Relaxed structures: AgCr2BiF8

In AgCr2BiF8, every F atom was replaced by H, Cl or Br. Each began in the structure of AgCr2BiF8, and the atoms and the lattice relaxed within its symmetry.

AgCr2BiF8 (I422), spin-polarized, relaxed in HSE06:
{"group": "I422", "cell": {"a": 5.665, "c": 10.737}, "sites": [["Ag", "2a", 0, 0, 0], ["Bi", "2b", 0, 0, 0.5], ["Cr", "4d", 0, 0.5, 0.25], ["F", "16k", 0.1619, 0.3069, 0.6231]]}

AgCr2BiF8 (I422), spin-polarized, relaxed in PBEsol:
{"group": "I422", "cell": {"a": 5.599, "c": 10.626}, "sites": [["Ag", "2a", 0, 0, 0], ["Bi", "2b", 0, 0, 0.5], ["Cr", "4d", 0, 0.5, 0.25], ["F", "16k", 0.1653, 0.3111, 0.6228]]}

AgCr2BiF8 (I422), spin-polarized, relaxed in r2SCAN:
{"group": "I422", "cell": {"a": 5.601, "c": 10.7}, "sites": [["Ag", "2a", 0, 0, 0], ["Bi", "2b", 0, 0, 0.5], ["Cr", "4d", 0, 0.5, 0.25], ["F", "16k", 0.1665, 0.309, 0.6229]]}

AgCr2BiF8 (I422), spin-polarized, relaxed in r2SCAN+rVV10:
{"group": "I422", "cell": {"a": 5.559, "c": 10.679}, "sites": [["Ag", "2a", 0, 0, 0], ["Bi", "2b", 0, 0, 0.5], ["Cr", "4d", 0, 0.5, 0.25], ["F", "16k", 0.169, 0.3087, 0.6232]]}

AgCr2BiCl8 (I422), spin-polarized, not the ground state, relaxed in PBEsol:
{"group": "I422", "cell": {"a": 6.595, "c": 12.46}, "sites": [["Ag", "2a", 0, 0, 0], ["Bi", "2b", 0, 0, 0.5], ["Cl", "16k", 0.1796, 0.3198, 0.6202], ["Cr", "4d", 0, 0.5, 0.25]]}

AgCr2BiCl8 (I422), spin-polarized, not the ground state, relaxed in r2SCAN:
{"group": "I422", "cell": {"a": 6.691, "c": 12.655}, "sites": [["Ag", "2a", 0, 0, 0], ["Bi", "2b", 0, 0, 0.5], ["Cl", "16k", 0.1774, 0.3174, 0.6199], ["Cr", "4d", 0, 0.5, 0.25]]}

AgCr2BiCl8 (I422), spin-polarized, not the ground state, relaxed in r2SCAN+rVV10:
{"group": "I422", "cell": {"a": 6.636, "c": 12.598}, "sites": [["Ag", "2a", 0, 0, 0], ["Bi", "2b", 0, 0, 0.5], ["Cl", "16k", 0.1795, 0.3173, 0.6199], ["Cr", "4d", 0, 0.5, 0.25]]}

AgCr2BiBr8 (I422), spin-polarized, not the ground state, unstable to distortion according to a learned potential, relaxed in PBEsol:
{"group": "I422", "cell": {"a": 6.967, "c": 13.169}, "sites": [["Ag", "2a", 0, 0, 0], ["Bi", "2b", 0, 0, 0.5], ["Br", "16k", 0.1801, 0.3171, 0.8806], ["Cr", "4d", 0, 0.5, 0.25]]}

AgCr2BiBr8 (I422), spin-polarized, not the ground state, unstable to distortion according to a learned potential, relaxed in r2SCAN:
{"group": "I422", "cell": {"a": 7.086, "c": 13.396}, "sites": [["Ag", "2a", 0, 0, 0], ["Bi", "2b", 0, 0, 0.5], ["Br", "16k", 0.1798, 0.3179, 0.6191], ["Cr", "4d", 0, 0.5, 0.25]]}

AgCr2BiBr8 (I422), spin-polarized, not the ground state, unstable to distortion according to a learned potential, relaxed in r2SCAN+rVV10:
{"group": "I422", "cell": {"a": 7.022, "c": 13.324}, "sites": [["Ag", "2a", 0, 0, 0], ["Bi", "2b", 0, 0, 0.5], ["Br", "16k", 0.1819, 0.3177, 0.6191], ["Cr", "4d", 0, 0.5, 0.25]]}
